Relaxed structures: R-3m Pt2Te3(0001) on Pmmn Ag3Sn(100)

9 cells of Pt2Te3(0001) on 4 of Ag3Sn(100), with [11-20] along [01-2]; the film is strained by +0.0% and −0.9% in the plane and +0.9% along its normal. The learned potential PET-MAD placed the film on the substrate, for up to three pairs of terminations. DFT then relaxed up to 6 Å on each side of the interface, with the rest of the substrate held and the rest of the film rigid, and the same atoms of each slab alone.

The interface (60 Ag, 36 Pt, 20 Sn and 54 Te atoms), relaxed in r2SCAN+rVV10:
170
Lattice="10.3303 6.0215 0 -10.3303 6.0215 0 0 0 40.96" pbc="T T F"
Sn -9.432 6.025 6.79
Sn -4.267 6.025 6.79
Sn 0.898 6.025 6.79
Sn 6.064 6.025 6.79
Ag -1.718 1.488 7.046
Ag -4.262 3.01 7.031
Ag 0.903 3.01 7.031
Ag -6.883 4.535 7.047
Ag -1.718 4.535 7.047
Ag 3.447 4.535 7.047
Ag -6.883 7.51 7.046
Ag -1.718 7.51 7.046
Ag 3.447 7.51 7.046
Ag -4.262 9.031 7.031
Ag 0.903 9.031 7.031
Ag -1.718 10.557 7.047
Ag 1.71 1.463 9.387
Sn -0.892 3.013 9.406
Sn 4.273 3.013 9.406
Ag -3.458 4.561 9.387
Ag 1.707 4.561 9.387
Ag 6.872 4.561 9.387
Ag -6.019 6.023 9.394
Ag -0.854 6.023 9.394
Ag 4.311 6.023 9.394
Ag 9.476 6.023 9.394
Ag -3.455 7.484 9.387
Ag 1.71 7.484 9.387
Ag 6.875 7.484 9.387
Sn -0.892 9.035 9.406
Sn 4.273 9.035 9.406
Ag 1.707 10.582 9.387
Ag -1.74 1.506 11.795
Ag -4.271 3.011 11.795
Ag 0.894 3.011 11.795
Ag -6.906 4.516 11.795
Ag -1.74 4.516 11.795
Ag 3.425 4.516 11.795
Sn -9.462 6.021 11.795
Sn -4.296 6.021 11.795
Sn 0.869 6.021 11.795
Sn 6.034 6.021 11.795
Ag -6.906 7.527 11.795
Ag -1.74 7.528 11.795
Ag 3.425 7.527 11.795
Ag -4.271 9.032 11.795
Ag 0.894 9.032 11.795
Ag -1.74 10.537 11.795
Ag 1.732 1.501 14.141
Sn -0.857 3.006 14.21
Sn 4.306 3.01 14.157
Ag -3.431 4.496 14.163
Ag 1.748 4.527 14.158
Ag 6.904 4.527 14.167
Ag -6.073 6.008 14.158
Ag -0.896 6.011 14.163
Ag 4.253 6.031 14.17
Ag 9.417 6.024 14.159
Ag -3.433 7.495 14.186
Ag 1.746 7.529 14.168
Ag 6.898 7.527 14.164
Sn -0.872 9.027 14.153
Sn 4.296 9.038 14.207
Ag 1.733 10.547 14.174
Sn -9.457 6.043 16.498
Sn -4.318 5.997 16.549
Sn 0.876 6.014 16.514
Ag -6.909 7.535 16.515
Ag -1.73 7.53 16.549
Ag -1.758 1.493 16.574
Ag -4.279 2.97 16.606
Ag 0.914 3.006 16.561
Ag -6.889 4.513 16.578
Ag -1.76 4.505 16.562
Ag 3.446 4.513 16.562
Sn 6.03 6 16.577
Ag 3.454 7.523 16.586
Ag -4.282 9.042 16.556
Ag 0.913 9.035 16.561
Ag -1.729 10.536 16.565
Te 2.667 3.42 19.23
Te -0.812 9.439 19.219
Te -0.85 1.433 19.315
Te -7.643 5.381 19.307
Te -0.841 5.398 19.274
Te -4.232 7.459 19.294
Te -4.239 3.388 19.407
Te 2.693 7.456 19.352
Te 6.097 5.452 19.477
Pt 0.342 3.425 20.67
Pt -3.096 5.434 20.74
Pt 3.783 5.423 20.748
Pt -6.531 7.434 20.676
Pt 0.339 7.425 20.672
Pt -3.066 9.437 20.743
Pt 0.35 11.441 20.663
Pt 7.246 7.441 20.815
Pt 3.795 9.436 20.783
Te 1.497 1.411 22.053
Te -1.923 3.442 22.129
Te 4.936 3.397 22.107
Te 1.472 5.417 22.078
Te 8.439 5.431 22.14
Te -5.408 5.456 22.127
Te -1.929 7.423 22.094
Te 1.466 9.441 22.085
Te 4.924 7.425 22.19
Te -0.846 1.411 24.764
Te -4.289 3.418 24.764
Te 2.598 3.418 24.764
Te -7.733 5.425 24.764
Te -0.846 5.425 24.764
Te 6.041 5.425 24.764
Te -4.289 7.432 24.764
Te 2.598 7.433 24.764
Te -0.846 9.44 24.764
Pt 0.294 3.418 25.982
Pt -3.149 5.425 25.982
Pt 3.738 5.425 25.982
Pt -6.593 7.432 25.982
Pt 0.294 7.432 25.982
Pt 7.181 7.432 25.982
Pt -3.149 9.44 25.982
Pt 3.738 9.44 25.982
Pt 0.294 11.447 25.982
Pt 1.439 1.411 27.461
Pt -2.004 3.418 27.461
Pt 4.883 3.418 27.461
Pt -5.448 5.426 27.461
Pt 1.439 5.426 27.461
Pt 8.326 5.426 27.461
Pt -2.004 7.433 27.461
Pt 4.883 7.433 27.461
Pt 1.439 9.44 27.461
Te -0.865 1.411 28.679
Te -4.309 3.418 28.679
Te 2.578 3.418 28.679
Te -7.752 5.426 28.679
Te -0.865 5.426 28.679
Te 6.022 5.426 28.679
Te -4.309 7.433 28.679
Te 2.578 7.433 28.679
Te -0.865 9.44 28.679
Te 0.264 3.408 31.389
Te -3.179 5.415 31.389
Te 3.708 5.415 31.389
Te -6.623 7.423 31.389
Te 0.264 7.423 31.389
Te 7.151 7.423 31.389
Te -3.179 9.43 31.389
Te 3.708 9.43 31.389
Te 0.264 11.437 31.389
Pt 1.404 1.401 32.774
Pt -2.039 3.408 32.774
Pt 4.848 3.408 32.774
Pt -5.483 5.415 32.774
Pt 1.404 5.415 32.774
Pt 8.291 5.415 32.774
Pt -2.039 7.422 32.774
Pt 4.848 7.422 32.774
Pt 1.404 9.43 32.774
Te -0.9 1.4 34.181
Te -4.343 3.408 34.181
Te 2.544 3.408 34.181
Te -7.787 5.415 34.181
Te -0.9 5.415 34.181
Te 5.987 5.415 34.181
Te -4.343 7.422 34.181
Te 2.544 7.422 34.181
Te -0.9 9.429 34.181

The strained slab of R-3m Pt2Te3(0001) alone (36 Pt and 54 Te atoms), relaxed in r2SCAN+rVV10:
90
Lattice="10.3303 6.0215 0 -10.3303 6.0215 0 0 0 28" pbc="T T F"
Te -0.789 1.405 6.581
Te -4.232 3.412 6.581
Te 2.655 3.412 6.581
Te -7.676 5.419 6.581
Te -0.789 5.419 6.581
Te 6.098 5.419 6.581
Te -4.232 7.426 6.581
Te 2.655 7.426 6.581
Te -0.789 9.433 6.581
Pt 0.352 3.412 7.974
Pt -3.092 5.419 7.974
Pt 3.795 5.419 7.974
Pt -6.535 7.426 7.974
Pt 0.352 7.426 7.974
Pt 7.239 7.426 7.974
Pt -3.092 9.433 7.974
Pt 3.795 9.433 7.974
Pt 0.352 11.44 7.974
Te 1.493 1.405 9.348
Te -1.95 3.412 9.348
Te 4.937 3.412 9.348
Te -5.394 5.419 9.348
Te 1.493 5.419 9.348
Te 8.38 5.419 9.348
Te -1.95 7.426 9.348
Te 4.937 7.426 9.348
Te 1.493 9.433 9.348
Te -0.815 1.41 12.043
Te -4.259 3.417 12.043
Te 2.628 3.417 12.043
Te -7.702 5.424 12.043
Te -0.815 5.424 12.043
Te 6.072 5.424 12.043
Te -4.259 7.432 12.043
Te 2.628 7.432 12.043
Te -0.815 9.439 12.043
Pt 0.325 3.417 13.261
Pt -3.119 5.424 13.261
Pt 3.768 5.424 13.261
Pt -6.562 7.431 13.261
Pt 0.325 7.431 13.261
Pt 7.212 7.431 13.261
Pt -3.119 9.439 13.261
Pt 3.768 9.439 13.261
Pt 0.325 11.446 13.261
Pt 1.47 1.41 14.74
Pt -1.974 3.418 14.74
Pt 4.913 3.418 14.74
Pt -5.417 5.425 14.74
Pt 1.47 5.425 14.74
Pt 8.357 5.425 14.74
Pt -1.974 7.432 14.74
Pt 4.913 7.432 14.74
Pt 1.47 9.439 14.74
Te -0.835 1.41 15.958
Te -4.278 3.417 15.958
Te 2.609 3.417 15.958
Te -7.722 5.425 15.958
Te -0.835 5.425 15.958
Te 6.052 5.425 15.958
Te -4.278 7.432 15.958
Te 2.609 7.432 15.958
Te -0.835 9.439 15.958
Te 0.295 3.407 18.668
Te -3.149 5.414 18.668
Te 3.738 5.414 18.668
Te -6.592 7.422 18.668
Te 0.295 7.422 18.668
Te 7.181 7.422 18.668
Te -3.149 9.429 18.668
Te 3.738 9.429 18.668
Te 0.295 11.436 18.668
Pt 1.435 1.4 20.053
Pt -2.009 3.407 20.053
Pt 4.878 3.407 20.053
Pt -5.452 5.414 20.053
Pt 1.435 5.414 20.053
Pt 8.322 5.414 20.053
Pt -2.009 7.421 20.053
Pt 4.878 7.421 20.053
Pt 1.435 9.429 20.053
Te -0.869 1.399 21.46
Te -4.313 3.407 21.46
Te 2.574 3.407 21.46
Te -7.756 5.414 21.46
Te -0.869 5.414 21.46
Te 6.018 5.414 21.46
Te -4.313 7.421 21.46
Te 2.574 7.421 21.46
Te -0.869 9.428 21.46
